Relaxed structures from a DFT study of a free-standing (010) film of 6 cation layers cut from monoclinic (P21/c) ZrO2; with 2 HCl taken up on each face per 27 Å² cell

They can include metastable forms, forms that only their symmetry keeps from distorting, and reference structures, such as a clean host or a free molecule. Many lattices were held, and may come from another functional. Learned potentials proposed many of the starting structures, and made any amorphous part.

A film (4 Cl, 4 H, 24 O and 12 Zr atoms), relaxed in r2SCAN+rVV10:
44
Lattice="5.1297 0 0 0.84 5.2242 0 0 0 31.9" pbc="T T F"
Cl 0.741 0.718 6.993
Cl 3.373 2.818 7.48
H 3.758 0.401 7.707
H 1.279 4.042 7.926
O 3.28 0.238 8.537
O 1.001 3.528 8.708
Zr 1.705 1.565 9.121
Zr 4.312 3.762 9.692
O 5.108 1.771 10.203
O 2.263 0.11 10.714
O 2.767 2.701 10.706
O 5.435 4.374 11.271
Zr 3.907 1.114 11.787
Zr 2.102 4.158 12.247
O 0.518 0.881 12.857
O 3.247 2.539 13.257
O 3.665 5.155 13.388
O 0.96 3.498 13.84
Zr 1.676 1.546 14.426
Zr 4.323 3.738 14.859
O 5.038 1.777 15.457
O 2.328 0.132 15.915
O 2.748 2.744 15.985
O 5.458 4.389 16.443
Zr 3.903 1.126 17.041
Zr 2.096 4.158 17.474
O 0.54 0.886 18.06
O 3.245 2.544 18.513
O 3.667 5.151 18.643
O 0.938 3.493 19.043
Zr 1.682 1.547 19.653
Zr 4.327 3.726 20.113
O 5.015 1.762 20.629
O 2.347 0.089 21.194
O 2.683 2.722 21.186
O 5.528 4.383 21.697
Zr 3.891 1.15 22.209
Zr 2.125 4.177 22.779
O 0.58 0.916 23.192
O 3.699 2.85 23.364
H 0.859 1.43 23.974
H 4.177 3.013 24.194
Cl 2.952 0.205 24.42
Cl 1.161 3.33 24.907
